Relaxed structures: F-43m AlP(110) on R-3m Ba3Nb2O8(0001)

6 cells of AlP(110) on 4 of Ba3Nb2O8(0001), with [001] along [10-10]; the film is strained by +3.6% and −4.8% in the plane and +1.4% along its normal. The learned potential PET-MAD placed the film on the substrate, for up to three pairs of terminations. DFT then relaxed up to 6 Å on each side of the interface, with the rest of the substrate held and the rest of the film rigid, and the same atoms of each slab alone.

The interface (60 Al, 36 Ba, 24 Nb, 96 O and 60 P atoms), relaxed in r2SCAN+rVV10:
276
Lattice="0 10.4028 0 -12.0121 0 0 0 0 53.76" pbc="T T F"
Ba -6.009 -0.001 6.5
Ba -0.003 -0.001 6.5
Ba -9.012 5.2 6.5
Ba -3.006 5.2 6.5
O -9.42 0.048 7.078
O -3.414 0.048 7.078
O -7.341 2.223 7.092
O -1.335 2.223 7.092
O -10.264 2.94 7.102
O -4.258 2.94 7.102
O -6.417 5.249 7.078
O -0.411 5.249 7.078
O -10.344 7.424 7.092
O -4.338 7.424 7.092
O -7.261 8.142 7.102
O -1.255 8.142 7.102
Nb -9.009 1.732 7.712
Nb -3.003 1.732 7.712
Nb -6.006 6.933 7.712
Nb 0 6.933 7.712
O -9.001 5.19 8.935
O -2.994 5.19 8.935
O -12.004 10.392 8.935
O -5.997 10.392 8.935
Ba -6.013 3.478 9.15
Ba -0.007 3.478 9.15
Ba -9.016 8.679 9.15
Ba -3.01 8.679 9.15
O -9.002 1.703 9.558
O -2.996 1.703 9.558
O -12.005 6.904 9.558
O -5.999 6.904 9.558
Nb -6.006 0 10.781
Nb 0 0 10.781
Nb -9.009 5.202 10.781
Nb -3.003 5.202 10.781
O -6.006 1.741 11.395
O 0 1.741 11.395
O -10.517 4.331 11.395
O -7.501 4.331 11.395
O -4.511 4.331 11.395
O -1.495 4.331 11.395
O -9.009 6.943 11.395
O -3.003 6.943 11.395
O -10.504 9.532 11.395
O -7.514 9.532 11.395
O -4.498 9.532 11.395
O -1.508 9.532 11.395
Ba -9.009 1.734 12.092
Ba -3.003 1.734 12.092
Ba -6.006 6.935 12.092
Ba 0 6.935 12.092
Ba -6.006 3.468 13.487
Ba 0 3.468 13.487
Ba -9.009 8.669 13.487
Ba -3.003 8.669 13.487
O -10.504 0.871 14.183
O -7.514 0.871 14.183
O -4.498 0.871 14.183
O -1.508 0.871 14.183
O -9.009 3.46 14.183
O -3.003 3.46 14.183
O -10.517 6.072 14.183
O -7.501 6.072 14.183
O -4.511 6.072 14.183
O -1.495 6.072 14.183
O -6.006 8.662 14.183
O 0 8.662 14.183
Nb -6.006 0 14.808
Nb 0 0 14.808
Nb -9.009 5.201 14.808
Nb -3.003 5.201 14.808
O -6.006 3.468 16.047
O 0 3.468 16.047
O -9.009 8.669 16.047
O -3.003 8.669 16.047
Ba -9.009 1.734 16.348
Ba -3.003 1.734 16.348
Ba -6.006 6.935 16.348
Ba 0 6.935 16.348
O -6.006 0 16.648
O 0 0 16.648
O -9.009 5.201 16.648
O -3.003 5.201 16.648
Nb -6.006 3.468 17.887
Nb 0 3.468 17.887
Nb -9.009 8.669 17.887
Nb -3.003 8.669 17.887
O -9.009 0.007 18.512
O -3.003 0.007 18.512
O -10.504 2.597 18.512
O -7.514 2.597 18.512
O -4.498 2.597 18.512
O -1.508 2.597 18.512
O -6.006 5.209 18.512
O 0 5.209 18.512
O -10.517 7.798 18.512
O -7.501 7.798 18.512
O -4.511 7.798 18.512
O -1.495 7.798 18.512
Ba -6.006 0 19.208
Ba 0 0 19.208
Ba -9.009 5.201 19.208
Ba -3.003 5.201 19.208
Ba -9.009 1.734 20.603
Ba -3.003 1.734 20.603
Ba -6.006 6.935 20.603
Ba 0 6.935 20.603
O -6.006 1.726 21.299
O 0 1.726 21.299
O -10.504 4.338 21.299
O -7.514 4.338 21.299
O -4.498 4.338 21.299
O -1.508 4.338 21.299
O -9.009 6.928 21.299
O -3.003 6.928 21.299
O -10.517 9.54 21.299
O -7.501 9.54 21.299
O -4.511 9.54 21.299
O -1.495 9.54 21.299
Nb -12.008 3.47 21.916
Nb -5.998 3.468 21.918
Nb -9.005 8.67 21.914
Nb -2.995 8.674 21.916
O -3.202 1.206 23.19
O -9.151 1.35 23.203
O -6.142 6.402 23.244
O -0.123 6.57 23.185
Ba -11.957 0.157 23.543
Ba -6.012 0.167 23.503
Ba -9.029 5.375 23.534
Ba -3.022 5.384 23.523
O -5.884 3.169 23.739
O -11.968 3.258 23.749
O -2.936 8.396 23.74
O -8.951 8.463 23.746
Nb -3.051 1.646 24.988
Nb -9.034 1.764 25.012
Nb -6.086 6.88 25.043
Nb -0.032 6.908 25.007
O -2.717 3.434 25.318
O -5.658 8.651 25.32
O -8.52 3.502 25.357
O -11.584 8.654 25.416
O -1.667 0.671 25.701
O -10.776 5.773 25.701
O -7.737 0.681 25.758
O -10.64 1.345 25.819
O -1.639 6.438 25.801
O -4.586 1.136 25.895
O -4.767 5.881 25.871
O -7.704 6.51 25.85
Ba -3.134 8.629 26.146
Ba -5.992 3.387 26.159
Ba -0.176 3.479 26.176
Ba -9.041 8.741 26.184
P -2.55 4.491 29.13
P -6.585 9.697 29.127
P -10.594 4.514 29.172
P -10.556 9.716 29.187
P -6.571 4.526 29.25
P -2.568 9.738 29.251
Al -8.555 0.402 29.71
Al -4.602 0.403 29.655
Al -0.543 0.386 29.682
Al -8.591 5.593 29.656
Al -4.54 5.59 29.655
Al -0.579 5.605 29.703
Al -10.579 3.362 31.234
Al -2.564 3.356 31.209
Al -10.565 8.554 31.24
Al -6.57 8.557 31.205
P -8.574 2.071 31.329
P -4.57 2.056 31.304
P -0.56 2.058 31.306
Al -6.566 3.349 31.276
P -8.571 7.254 31.299
P -4.567 7.253 31.298
P -0.564 7.271 31.327
Al -2.573 8.55 31.272
P -2.566 4.625 33.241
P -6.569 9.825 33.239
Al -8.57 0.719 33.285
Al -4.572 0.723 33.278
Al -0.561 0.725 33.279
P -10.574 4.634 33.252
P -6.569 4.643 33.268
Al -8.573 5.928 33.277
Al -4.564 5.926 33.277
Al -0.565 5.921 33.285
P -10.573 9.833 33.253
P -2.567 9.842 33.266
P -8.572 2.05 35.226
P -4.568 2.05 35.226
P -0.564 2.05 35.226
Al -10.574 3.333 35.227
Al -6.57 3.333 35.227
Al -2.566 3.333 35.227
P -8.572 7.252 35.226
P -4.568 7.252 35.226
P -0.564 7.252 35.226
Al -10.574 8.534 35.227
Al -6.57 8.534 35.227
Al -2.566 8.534 35.227
Al -8.572 0.732 37.184
Al -4.568 0.732 37.184
Al -0.564 0.732 37.184
P -10.574 4.651 37.184
P -6.57 4.651 37.184
P -2.566 4.651 37.184
Al -8.572 5.934 37.184
Al -4.568 5.934 37.184
Al -0.564 5.934 37.184
P -10.574 9.852 37.184
P -6.57 9.852 37.184
P -2.566 9.852 37.184
P -8.572 2.05 39.142
P -4.568 2.05 39.142
P -0.564 2.05 39.142
Al -10.574 3.333 39.142
Al -6.57 3.333 39.142
Al -2.566 3.333 39.142
P -8.572 7.252 39.142
P -4.568 7.252 39.142
P -0.564 7.252 39.142
Al -10.574 8.534 39.142
Al -6.57 8.534 39.142
Al -2.566 8.534 39.142
Al -8.572 0.732 41.1
Al -4.568 0.732 41.1
Al -0.564 0.732 41.1
P -10.574 4.651 41.1
P -6.57 4.651 41.1
P -2.566 4.651 41.1
Al -8.572 5.934 41.1
Al -4.568 5.934 41.1
Al -0.564 5.934 41.1
P -10.574 9.852 41.1
P -6.57 9.852 41.1
P -2.566 9.852 41.1
Al -10.574 3.316 43.031
Al -6.57 3.316 43.031
Al -2.566 3.316 43.031
Al -10.574 8.517 43.031
Al -6.57 8.517 43.031
Al -2.566 8.517 43.031
P -8.573 2.026 43.072
P -4.569 2.026 43.072
P -0.565 2.026 43.072
P -8.573 7.227 43.072
P -4.569 7.227 43.072
P -0.565 7.227 43.072
P -10.576 4.653 44.99
P -6.572 4.653 44.99
P -2.568 4.653 44.99
P -10.576 9.854 44.99
P -6.572 9.854 44.99
P -2.568 9.854 44.99
Al -8.573 0.736 45.089
Al -4.569 0.736 45.089
Al -0.565 0.736 45.089
Al -8.573 5.938 45.089
Al -4.569 5.938 45.089
Al -0.565 5.938 45.089
Al -10.578 2.938 46.561
Al -6.574 2.938 46.561
Al -2.57 2.938 46.561
Al -10.578 8.14 46.561
Al -6.574 8.14 46.561
Al -2.57 8.14 46.561
P -8.576 1.891 47.145
P -4.572 1.891 47.145
P -0.568 1.891 47.145
P -8.576 7.093 47.145
P -4.572 7.093 47.145
P -0.568 7.093 47.145

The strained slab of F-43m AlP(110) alone (60 Al and 60 P atoms), relaxed in r2SCAN+rVV10:
120
Lattice="0 10.4028 0 -12.0121 0 0 0 0 32" pbc="T T F"
P -10.578 4.461 7.018
P -6.575 4.461 7.018
P -2.571 4.461 7.017
P -10.579 9.663 7.018
P -6.574 9.663 7.017
P -2.57 9.663 7.018
Al -8.576 0.306 7.603
Al -4.572 0.306 7.603
Al -0.568 0.306 7.602
Al -8.575 5.508 7.603
Al -4.572 5.507 7.603
Al -0.568 5.507 7.604
Al -10.575 3.305 9.076
Al -6.571 3.305 9.076
Al -2.567 3.305 9.076
Al -10.575 8.507 9.076
Al -6.571 8.507 9.076
Al -2.567 8.507 9.076
P -8.574 2.021 9.176
P -4.57 2.021 9.176
P -0.566 2.021 9.175
P -8.574 7.222 9.176
P -4.57 7.222 9.176
P -0.566 7.222 9.176
Al -8.572 0.684 11.133
Al -4.568 0.684 11.133
Al -0.564 0.684 11.133
P -10.575 4.597 11.091
P -6.571 4.596 11.091
P -2.567 4.597 11.091
Al -8.572 5.885 11.133
Al -4.568 5.885 11.133
Al -0.564 5.885 11.133
P -10.575 9.798 11.091
P -6.571 9.798 11.091
P -2.567 9.798 11.091
P -8.572 2.018 13.064
P -4.568 2.018 13.064
P -0.564 2.018 13.064
Al -10.574 3.3 13.064
Al -6.57 3.3 13.064
Al -2.566 3.3 13.064
P -8.572 7.219 13.064
P -4.568 7.219 13.064
P -0.564 7.219 13.064
Al -10.574 8.502 13.064
Al -6.57 8.502 13.064
Al -2.566 8.502 13.064
Al -8.572 0.7 15.022
Al -4.568 0.7 15.022
Al -0.564 0.7 15.022
P -10.574 4.619 15.021
P -6.57 4.619 15.021
P -2.566 4.619 15.021
Al -8.572 5.901 15.022
Al -4.568 5.901 15.022
Al -0.564 5.901 15.022
P -10.574 9.82 15.021
P -6.57 9.82 15.021
P -2.566 9.82 15.021
P -8.572 2.018 16.979
P -4.568 2.018 16.979
P -0.564 2.018 16.979
Al -10.574 3.3 16.979
Al -6.57 3.3 16.979
Al -2.566 3.3 16.979
P -8.572 7.219 16.979
P -4.568 7.219 16.979
P -0.564 7.219 16.979
Al -10.574 8.502 16.979
Al -6.57 8.502 16.979
Al -2.566 8.502 16.979
Al -8.572 0.7 18.937
Al -4.568 0.7 18.937
Al -0.564 0.7 18.937
P -10.574 4.619 18.937
P -6.57 4.619 18.937
P -2.566 4.619 18.937
Al -8.572 5.901 18.937
Al -4.568 5.901 18.937
Al -0.564 5.901 18.937
P -10.574 9.82 18.937
P -6.57 9.82 18.937
P -2.566 9.82 18.937
P -8.573 1.993 20.91
P -4.569 1.993 20.91
P -0.565 1.993 20.91
Al -10.574 3.284 20.868
Al -6.57 3.284 20.868
Al -2.566 3.284 20.868
P -8.573 7.195 20.91
P -4.569 7.195 20.91
P -0.565 7.195 20.91
Al -10.574 8.485 20.868
Al -6.57 8.485 20.868
Al -2.566 8.485 20.868
P -10.576 4.62 22.827
P -6.572 4.62 22.827
P -2.568 4.62 22.827
P -10.576 9.822 22.827
P -6.572 9.822 22.827
P -2.568 9.822 22.827
Al -8.573 0.704 22.926
Al -4.569 0.704 22.926
Al -0.565 0.704 22.926
Al -8.573 5.905 22.926
Al -4.569 5.905 22.926
Al -0.565 5.905 22.926
Al -10.578 2.906 24.398
Al -6.574 2.906 24.398
Al -2.57 2.906 24.398
Al -10.578 8.107 24.398
Al -6.574 8.107 24.398
Al -2.57 8.107 24.398
P -8.576 1.859 24.983
P -4.572 1.859 24.983
P -0.568 1.859 24.983
P -8.576 7.061 24.983
P -4.572 7.061 24.983
P -0.568 7.061 24.983
